Relaxed structures: Fm-3m Pt(111) on Cmcm NiB(111)

7 cells of Pt(111) on 3 of NiB(111), with [1-21] along [11-2]; the film is strained by +3.6% and −2.9% in the plane and −0.4% along its normal. The learned potential PET-MAD placed the film on the substrate, for up to three pairs of terminations. DFT then relaxed up to 6 Å on each side of the interface, with the rest of the substrate held and the rest of the film rigid, and the same atoms of each slab alone.

The interface (B36Ni36Pt42), relaxed in r2SCAN+rVV10:
114
Lattice="-2.8551 4.0068 0 -8.9371 -4.0068 0 0 0 38.4" pbc="T T F"
B -8.199 -2.386 7.346
B -7.123 1.621 7.346
B -3.192 1.621 7.346
Ni -8.127 -0.322 7.525
Ni -4.197 -0.322 7.525
Ni -3.121 3.685 7.525
Ni -10.104 -1.917 7.832
Ni -6.173 -1.917 7.832
B -10.08 0.248 7.793
B -6.149 0.248 7.793
B -2.218 0.248 7.793
Ni -5.097 2.09 7.832
B -10.996 -0.583 9.228
B -7.065 -0.583 9.228
B -3.134 -0.583 9.228
Ni -8.134 -2.475 9.466
Ni -7.059 1.531 9.466
Ni -3.128 1.531 9.466
Ni -9.039 -0.075 9.865
Ni -5.108 -0.074 9.865
Ni -1.177 -0.074 9.865
B -10.076 -1.937 9.975
B -6.145 -1.937 9.975
B -5.069 2.07 9.975
B -7.079 -2.782 11.264
B -6.003 1.225 11.264
B -2.072 1.225 11.264
Ni -10.999 -0.646 11.399
Ni -7.068 -0.646 11.399
Ni -3.138 -0.646 11.399
Ni -9.016 -2.272 11.824
Ni -5.085 -2.272 11.824
Ni -4.01 1.735 11.824
B -9.012 -0.125 11.98
B -5.081 -0.125 11.98
B -1.151 -0.125 11.98
B -9.938 -0.969 13.25
B -6.007 -0.969 13.25
B -4.931 3.038 13.25
Ni -7.079 -2.829 13.407
Ni -6.003 1.177 13.407
Ni -2.072 1.177 13.407
Ni -7.942 -0.445 13.81
Ni -4.013 -0.45 13.822
Ni -2.939 3.557 13.805
B -9.001 -2.317 13.97
B -7.92 1.689 13.982
B -4.002 1.688 13.984
B -1.008 0.852 15.238
Ni -9.911 -1.015 15.339
Ni -5.984 -1.025 15.348
B -4.927 0.848 15.272
B -8.853 0.855 15.264
Ni -4.92 2.985 15.366
Ni -7.941 -2.631 15.836
Ni -2.944 1.369 15.841
Ni -6.868 1.362 15.874
B -2.947 3.501 15.941
B -7.942 -0.5 15.969
B -4.022 -0.511 16.001
Ni -0.993 0.808 17.31
B -4.91 -1.362 17.365
B -8.88 -1.335 17.367
Ni -8.817 0.791 17.372
Ni -4.887 0.821 17.371
B -3.842 2.697 17.383
Ni -6.866 -0.846 17.603
Ni -10.771 -0.748 17.569
Ni -2.92 -0.803 17.659
B -7.97 -2.702 18.036
B -2.87 1.36 18.05
B -6.832 1.244 18.249
Pt -5.035 -1.247 19.536
Pt -9.541 -1.895 19.575
Pt -3.304 3.213 19.619
Pt -7.108 -3.094 19.824
Pt -5.414 1.555 19.82
Pt -7.515 -0.113 19.874
Pt -2.87 0.474 19.886
Pt -10.533 -0.653 21.986
Pt -1.219 0.53 22.029
Pt -8.05 -1.765 22.052
Pt -3.433 -1.15 22.062
Pt -5.898 -0.035 22.066
Pt -8.399 1.136 22.102
Pt -3.772 1.734 22.092
Pt -8.583 -3.303 24.288
Pt -6.462 -1.55 24.311
Pt -8.953 -0.427 24.297
Pt -4.315 0.176 24.303
Pt -6.81 1.317 24.331
Pt -2.143 1.872 24.298
Pt -4.667 3.039 24.312
Pt -7.026 -3.061 26.534
Pt -9.526 -1.917 26.534
Pt -4.88 -1.344 26.534
Pt -7.381 -0.199 26.534
Pt -2.735 0.373 26.534
Pt -5.235 1.518 26.534
Pt -3.09 3.235 26.534
Pt -7.927 -1.717 28.769
Pt -3.281 -1.145 28.769
Pt -10.427 -0.572 28.769
Pt -5.781 0 28.769
Pt -1.135 0.572 28.769
Pt -8.282 1.145 28.769
Pt -3.636 1.717 28.769
Pt -8.468 -3.233 31.038
Pt -6.323 -1.516 31.038
Pt -8.823 -0.372 31.038
Pt -4.177 0.201 31.038
Pt -6.677 1.346 31.038
Pt -2.031 1.918 31.038
Pt -4.532 3.063 31.038

The strained slab of Fm-3m Pt(111) alone (Pt42), relaxed in r2SCAN+rVV10:
42
Lattice="-2.8551 4.0068 0 -8.9371 -4.0068 0 0 0 25.6" pbc="T T F"
Pt -7.149 -3.113 7.211
Pt -9.649 -1.966 7.21
Pt -5.004 -1.393 7.21
Pt -7.504 -0.247 7.21
Pt -2.858 0.324 7.21
Pt -5.358 1.468 7.21
Pt -3.213 3.186 7.21
Pt -8.043 -1.771 9.478
Pt -3.396 -1.2 9.479
Pt -10.543 -0.627 9.479
Pt -5.897 -0.055 9.479
Pt -1.251 0.518 9.479
Pt -8.398 1.09 9.479
Pt -3.752 1.662 9.479
Pt -8.586 -3.289 11.703
Pt -6.44 -1.573 11.703
Pt -8.94 -0.428 11.704
Pt -4.294 0.143 11.703
Pt -6.794 1.288 11.703
Pt -2.149 1.862 11.703
Pt -4.649 3.006 11.703
Pt -6.985 -3.094 13.919
Pt -9.485 -1.95 13.919
Pt -4.84 -1.377 13.919
Pt -7.34 -0.232 13.919
Pt -2.694 0.34 13.919
Pt -5.194 1.485 13.919
Pt -3.049 3.202 13.919
Pt -7.886 -1.75 16.153
Pt -3.24 -1.178 16.153
Pt -10.386 -0.605 16.153
Pt -5.74 -0.033 16.153
Pt -1.094 0.539 16.153
Pt -8.241 1.112 16.153
Pt -3.595 1.684 16.153
Pt -8.427 -3.267 18.422
Pt -6.282 -1.549 18.422
Pt -8.782 -0.405 18.422
Pt -4.136 0.168 18.422
Pt -6.636 1.313 18.422
Pt -1.99 1.885 18.422
Pt -4.491 3.03 18.422
